Relaxed structures: amorphous SiO2/HfO2 with an oxide layer of 75% W and 25% Cs

Each slab has the added oxide between SiO2 below and HfO2 above. Learned potentials melted, quenched and relaxed it. DFT then relaxed only its middle, for up to 12 steps.

A slab (Cs2Hf24O115Si24W6), relaxed in r2SCAN:
171
Lattice="10.5 0 0 0 10.5 0 0 0 31" pbc="T T F"
O 8.124 0.929 5.42
O 9.106 3.44 5.621
O 7.974 6.078 5.564
O 7.489 8.835 5.638
O 5.513 0.102 5.734
O 0.269 1.223 5.692
Si 9.298 1.867 6.059
Si 7.098 10.354 6.082
O 2.879 0.58 6.233
O 4.642 2.486 6.325
Si 8.251 4.642 6.343
Si 7.268 7.373 6.318
O 5.643 7.14 6.358
O 6.774 4.021 6.543
O 1.047 9.253 6.497
Si 1.318 0.357 6.613
Si 4.408 0.924 6.617
O 4.247 4.987 6.58
O 2.831 7.26 6.677
Si 5.257 3.793 7.012
Si 4.265 6.544 7
Si 1.547 7.996 7.403
O 7.22 0.104 7.694
O 9.171 1.807 7.679
O 9.016 5.047 7.732
O 0.276 7.023 7.686
O 8.074 7.434 7.751
O 1.049 0.831 8.15
O 4.71 0.629 8.207
Si 9.333 6.546 8.306
O 5.75 8.758 8.511
O 5.366 3.629 8.624
O 4.401 6.579 8.622
Si 6.03 10.327 8.748
Si 10.263 1.562 8.831
O 2.059 8.61 8.811
O 0.192 3.094 9.151
O 2.837 3.448 9.184
Si 5.116 7.653 9.629
Si 4.298 3.543 9.835
O 9.556 6.66 9.895
Si 1.463 3.594 9.953
O 9.709 0.905 10.174
O 1.309 5.185 10.159
O 6.405 0.183 10.278
Si 2.344 8.711 10.383
O 6.22 6.957 10.646
O 3.918 8.317 10.551
O 4.497 2.247 10.774
Si 0.389 6.345 10.775
O 4.215 4.796 10.876
O 2.03 10.215 10.923
O 1.296 7.649 11.099
O 1.637 2.567 11.212
Si 9.451 1.37 11.72
Si 1.792 1.052 11.83
O 9.211 2.985 11.832
Si 6.627 0.146 11.912
O 7.633 5.038 12.1
O 10.248 5.6 12.074
O 8.191 0.526 12.206
Si 6.609 6.361 12.154
Si 4.429 2.033 12.389
O 0.31 0.905 12.524
Si 9.099 4.465 12.507
Si 4.034 4.913 12.496
O 6.131 9.276 12.522
O 5.818 1.319 12.718
O 3.097 1.164 12.779
O 2.493 5.285 12.934
O 5.186 5.976 12.89
O 4.359 3.462 13.14
O 7.38 7.293 13.207
O 9.807 4.322 13.995
W 0.979 5.294 14.116
O 0.603 6.926 14.37
W 6.511 8.582 14.4
O 7.54 9.897 14.778
O 4.807 9.015 14.857
Cs 0.271 9.662 14.976
O 1.716 4.807 15.588
O 6.821 7.497 15.831
O 3.399 7.122 16.084
Cs 6.636 2.055 16.27
O 3.717 0.284 16.475
O 1.035 1.732 16.546
W 3.726 8.864 16.602
O 3.827 3.373 16.651
O 8.242 5.399 16.75
O 9.21 0.296 16.887
O 5.394 5.596 17.076
Hf 3.319 5.229 17.259
W 7.01 6.341 17.463
O 2.164 8.992 17.454
Hf 2.864 1.88 17.565
W 10.155 1.448 17.785
O 9.155 2.93 17.783
O 4.944 8.563 17.842
O 1.852 3.817 18.16
O 1.741 6.255 18.278
O 7.576 7.773 18.467
O 1.333 0.972 18.854
O 9.804 5.492 19.134
O 3.998 5.294 19.241
O 6.944 5.279 19.242
O 10.48 8.676 19.216
O 3.855 2.51 19.279
W 0.995 4.985 19.342
O 3.61 0.024 19.409
O 9.534 0.727 19.442
O 6.939 2.641 19.45
Hf 1.725 9.427 19.519
O 6.81 10.233 19.538
Hf 8.641 3.793 19.799
Hf 8.673 9.174 19.765
Hf 5.296 3.736 19.883
Hf 5.082 9.221 19.872
O 0.124 3.299 19.956
O 3.075 8.082 20.184
O 5.429 7.487 20.808
O 1.784 5.382 20.977
Hf 3.656 6.359 20.968
Hf 7.054 1.181 21.058
Hf 3.483 1.338 21.059
Hf 0.142 1.523 21.137
Hf 7.144 6.388 21.112
O 8.436 7.753 21.058
O 8.703 2.358 21.3
O 5.257 2.364 21.379
O 1.565 10.318 21.358
O 1.896 2.391 21.47
O 8.417 4.888 21.467
O 5.216 5.022 21.49
O 5.129 10.306 21.537
O 8.596 10.288 21.521
O 3.426 0.934 23.146
O 6.926 0.934 23.148
O 10.426 0.927 23.149
O 3.427 6.186 23.151
O 6.926 6.187 23.153
O 10.43 6.177 23.153
O 3.427 3.659 23.346
O 6.93 3.661 23.341
O 10.428 3.651 23.343
O 3.428 8.908 23.348
O 6.926 8.908 23.346
O 10.427 8.901 23.334
Hf 1.677 4.773 23.636
Hf 5.178 4.777 23.631
Hf 8.681 4.775 23.635
Hf 1.676 10.021 23.627
Hf 5.176 10.025 23.633
Hf 8.678 10.024 23.629
Hf 3.426 2.186 24.732
Hf 6.927 2.19 24.73
Hf 10.426 2.184 24.734
Hf 3.426 7.436 24.737
Hf 6.926 7.44 24.738
Hf 10.427 7.439 24.733
O 1.675 0.891 25.099
O 5.174 0.896 25.103
O 8.676 0.894 25.101
O 1.679 6.144 25.107
O 5.175 6.146 25.105
O 8.677 6.146 25.106
O 1.675 3.333 25.164
O 5.179 3.337 25.156
O 8.677 3.336 25.161
O 1.672 8.586 25.159
O 5.177 8.588 25.165
O 8.681 8.588 25.157

A slab (Cs2Hf24O115Si24W6), relaxed in r2SCAN:
171
Lattice="10.5 0 0 0 10.5 0 0 0 31" pbc="T T F"
O 7.371 4.934 5.437
O 4.651 5.591 5.409
O 2.756 3.813 5.645
O 6.246 7.569 5.624
O 1.428 1.684 5.684
O 9.384 2.866 5.679
O 9.777 0.232 5.949
Si 6.162 5.963 5.926
O 4.251 1.66 6.111
Si 3.29 5.213 6.228
O 2.093 6.323 6.24
O 6.211 10.37 6.25
Si 10.389 1.69 6.253
Si 2.782 2.344 6.333
O 6.855 2.518 6.289
Si 8.045 3.649 6.265
O 8.3 8.687 6.397
O 0.492 8.458 6.587
Si 6.706 8.83 6.57
Si 5.757 1.38 6.724
Si 9.676 9.382 6.832
Si 1.117 7.121 7.279
O 6.214 5.723 7.532
O 8.59 4.231 7.705
O 3.717 4.89 7.758
O 10.267 6.33 7.764
O 10.495 1.789 7.884
O 2.528 2.356 7.952
O 6.161 8.542 8.067
O 5.701 1.542 8.337
O 9.468 9.701 8.403
Si 9.78 4.975 8.531
O 2.06 7.514 8.55
O 0.676 4.146 8.569
Si 5.046 5.304 8.563
Si 1.121 2.605 8.726
O 3.957 9.387 9.236
Si 5.185 8.263 9.288
O 4.798 6.67 9.408
O 5.52 4.057 9.458
Si 5.967 2.487 9.63
Si 9.65 9.604 9.984
O 7.523 2.423 10.052
O 9.354 5.239 10.059
Si 1.589 7.886 10.12
O 1.265 2.015 10.194
O 0.713 9.245 10.184
O 9.207 0.465 10.696
O 8.703 8.459 10.678
O 5.091 1.94 10.837
O 0.75 6.729 10.832
O 5.452 8.65 10.887
Si 3.929 9.341 10.902
Si 8.617 1.902 11.125
O 2.839 8.151 11.145
O 9.794 2.926 11.345
Si 10.441 5.393 11.284
O 1.187 4.399 11.568
Si 1.069 2.746 11.677
O 3.676 0.079 11.861
Si 4.044 1.674 12.03
O 2.79 2.638 11.982
Cs 4.128 5.43 12.233
Si 8.307 8.307 12.244
O 7.484 6.95 12.536
O 7.795 1.603 12.556
O 9.627 5.511 12.677
O 7.381 9.509 12.798
O 0.709 1.999 13.104
O 7.131 4.432 13.052
O 9.663 8.328 13.141
Si 8.139 5.659 13.277
O 4.824 1.954 13.427
Si 7.837 0.3 13.619
O 1.727 9.222 13.9
O 9.367 0.165 14.163
Hf 7.051 2.852 14.292
W 0.158 9.085 14.582
O 6.824 0.828 14.735
Hf 0.169 1.869 14.918
O 8.861 2.775 14.929
O 8.246 5.905 14.904
Hf 4.269 1.615 15.381
O 2.387 2.017 15.428
O 5.623 3.262 15.626
O 0.233 7.688 15.585
O 0.597 3.594 16.046
O 4.357 10.22 15.997
O 0.388 10.469 16.028
Cs 3.089 7.19 16.07
W 8.144 5.969 16.781
O 6.421 5.436 16.932
O 8.378 7.776 16.957
O 3.405 4.083 17.054
W 1.796 3.262 17.316
O 9.207 4.705 17.283
O 4.736 1.715 17.461
O 6.497 9.506 17.649
Hf 5.358 3.827 17.69
W 4.901 10.283 17.817
O 1.862 1.579 17.94
O 9.85 1.87 18.078
O 1.16 8.534 18.103
Hf 0.507 10.431 18.11
O 7.052 2.882 18.283
O 3.765 9.007 18.309
O 1.241 4.227 18.695
Hf 7.785 8.324 18.847
O 8.114 6.359 18.958
W 8.63 2.686 19.11
O 9.234 9.85 19.058
O 5.104 5 19.296
O 2.339 6.431 19.36
O 5.203 0.358 19.574
W 2.127 8.209 19.722
O 1.801 10.296 19.706
O 9.065 4.136 20.01
O 6.083 8.015 20.04
O 8.37 1.5 20.37
Hf 1.812 4.886 20.689
O 2.051 2.944 20.75
Hf 5.169 6.249 20.818
O 3.715 8.121 20.845
O 8.649 8.091 20.769
O 0.875 8.102 20.875
Hf 8.766 6.075 20.955
Hf 5.174 9.621 21.108
Hf 8.898 10.074 21.136
Hf 1.918 1.114 21.268
O 0.11 5.433 21.573
O 3.538 5.357 21.606
O 6.946 5.575 21.578
O 3.59 0.198 21.728
O 0.119 0.299 21.702
O 7.001 10.193 21.688
O 1.808 1.482 23.327
O 5.302 1.48 23.321
O 8.811 1.483 23.319
O 1.808 6.73 23.323
O 5.305 6.731 23.323
O 8.809 6.734 23.321
O 1.806 4.208 23.517
O 5.303 4.21 23.512
O 8.805 4.212 23.514
O 1.808 9.457 23.515
O 5.304 9.459 23.519
O 8.808 9.463 23.515
Hf 0.059 0.079 23.808
Hf 3.556 0.078 23.812
Hf 7.056 0.077 23.806
Hf 0.055 5.328 23.807
Hf 3.554 5.329 23.808
Hf 7.055 5.328 23.806
Hf 1.805 2.744 24.909
Hf 5.304 2.743 24.902
Hf 8.805 2.742 24.902
Hf 1.806 7.993 24.906
Hf 5.306 7.992 24.907
Hf 8.807 7.995 24.903
O 0.056 1.454 25.278
O 3.557 1.455 25.281
O 7.057 1.453 25.272
O 0.053 3.895 25.332
O 3.556 3.896 25.334
O 7.053 3.893 25.328
O 0.056 6.705 25.275
O 3.555 6.703 25.279
O 7.057 6.704 25.275
O 0.056 9.146 25.333
O 3.554 9.145 25.339
O 7.056 9.145 25.332

A slab (Cs2Hf24O115Si24W6), relaxed in r2SCAN:
171
Lattice="10.5 0 0 0 10.5 0 0 0 31" pbc="T T F"
O 0.847 8.879 5.279
O 0.932 1.259 5.495
O 0.265 6.257 5.606
O 2.784 7.264 5.621
Si 1.23 7.497 6.049
Si 0.783 10.255 6.13
O 1.045 3.868 6.2
O 5.348 8.243 6.231
O 8.918 4.305 6.268
O 4.71 5.647 6.359
Si 10.377 4.962 6.513
Si 4.135 7.156 6.478
Si 1.398 2.364 6.624
O 9.794 10.191 6.727
O 8.168 1.87 6.85
O 2.973 2.084 6.925
O 4.761 0.127 7.016
O 6.418 3.913 7.046
O 2.071 10.156 7.149
Si 7.937 3.423 7.223
O 7.31 9.97 7.231
Si 5.804 9.42 7.3
Si 8.584 0.428 7.474
Si 3.33 0.616 7.555
Si 5.347 4.935 7.675
O 1.03 7.616 7.679
O 0.608 2.029 8.005
O 3.703 7.353 8.037
O 10.328 5.417 8.075
O 4.253 4.157 8.584
O 5.888 6.121 8.697
O 8.192 3.64 8.797
Si 0.256 6.779 8.844
O 5.713 8.797 8.803
O 9.165 0.664 8.995
Si 4.938 7.411 9.094
O 3.46 0.611 9.162
Si 0.118 1.529 9.446
O 9.388 7.468 9.356
O 1.339 6.594 9.983
O 6.791 1.172 10.101
O 1.077 0.529 10.182
Si 4.056 4.157 10.198
O 10.218 2.837 10.26
Si 8.831 3.668 10.294
O 2.463 8.836 10.398
O 7.891 9.263 10.382
Si 2.58 10.409 10.385
Si 8.146 0.334 10.516
O 5.617 3.803 10.594
O 4.4 7.471 10.594
O 3.296 5.422 10.741
Si 2.734 7.083 10.765
Si 8.903 8.073 10.777
O 3.284 2.877 10.866
O 9.17 5.073 10.956
Si 6.378 2.461 11.064
O 7.833 3.045 11.41
O 10.27 8.405 11.591
O 9.076 0.745 11.659
O 7.986 7.123 11.744
O 3.114 0.539 11.845
Si 3.785 2.003 12.135
O 5.413 1.801 12.191
Si 8.714 5.791 12.347
O 2.161 7.167 12.314
Si 0.623 7.499 12.646
O 10.161 6.2 12.976
Cs 5.519 8.532 13.248
O 7.729 4.993 13.354
O 3.461 2.797 13.541
O 5.038 5.212 13.849
Cs 10.329 1.731 13.926
O 0.708 8.303 14.043
O 8.568 8.818 14.123
Si 6.566 5.049 14.536
W 3.933 4.037 14.928
O 2.414 4.938 15.082
W 9.749 8.303 15.244
O 6.108 3.645 15.3
O 6.907 6.325 15.439
O 9.54 6.479 15.633
O 0.045 4.149 15.684
O 0.086 9.763 16.108
O 3.734 2.838 16.248
O 4.46 5.436 16.436
O 1.249 7.311 16.428
O 8.255 1.31 16.543
W 0.739 5.489 16.527
O 5.549 1.022 16.749
O 2.847 0.151 16.755
O 8.527 8.538 16.784
Hf 8.049 6.399 17.223
O 3.592 8.184 17.167
Hf 6.983 2.69 17.328
O 7.536 4.571 17.37
W 4.617 6.799 17.544
Hf 9.085 10.374 17.54
W 4.001 1.255 17.568
Hf 1.623 9.058 17.583
O 1.981 4.795 17.762
O 6.265 7.386 17.772
O 10.108 5.666 17.975
O 2.325 2.241 18.314
O 0.405 0.233 18.373
O 5.289 2.733 18.68
O 0.059 8.228 18.705
O 8.194 2.472 18.901
O 4.207 0.275 19.056
O 4.176 6.224 19.161
W 1.799 3.645 19.276
O 8.241 6.612 19.426
O 8.543 10.006 19.449
O 2.194 9.026 19.549
O 0.223 3.204 19.941
Hf 10.245 6.68 19.932
O 1.563 5.738 20.235
Hf 0.205 9.986 20.236
O 3.149 3.513 20.382
Hf 8.627 2.945 20.71
Hf 5.289 2.993 20.679
O 6.946 4.257 20.81
Hf 3.324 10.172 20.877
O 1.63 0.559 21.037
O 6.904 1.613 21.034
Hf 3.324 6.419 20.986
Hf 7.44 6.261 21.198
Hf 7.594 10.207 21.163
O 9.342 5.113 21.289
O 10.085 8.23 21.321
O 6.992 8.263 21.282
O 9.444 1.002 21.35
O 4.059 8.243 21.405
O 4.447 1.28 21.462
O 4.651 5.028 21.473
O 3.155 3.035 23.063
O 8.402 3.034 23.06
O 3.15 6.527 23.065
O 8.399 6.527 23.067
O 3.153 10.026 23.067
O 8.402 10.024 23.065
O 0.428 3.03 23.26
O 5.679 3.029 23.255
O 0.425 6.529 23.268
O 5.676 6.528 23.262
O 0.427 10.027 23.263
O 5.677 10.027 23.26
Hf 4.565 1.279 23.549
Hf 9.816 1.279 23.547
Hf 4.562 4.778 23.548
Hf 4.562 8.276 23.549
Hf 9.812 4.778 23.552
Hf 9.813 8.278 23.555
Hf 1.9 3.029 24.647
Hf 7.149 3.029 24.644
Hf 7.148 10.027 24.648
Hf 1.899 6.527 24.652
Hf 7.147 6.527 24.65
Hf 1.898 10.027 24.65
O 3.193 1.28 25.019
O 8.441 1.281 25.014
O 3.191 4.778 25.022
O 8.441 4.777 25.024
O 3.19 8.277 25.02
O 8.44 8.278 25.025
O 0.752 1.279 25.073
O 6.002 1.28 25.073
O 0.75 4.777 25.079
O 6 4.777 25.073
O 0.75 8.28 25.083
O 5.999 8.279 25.076
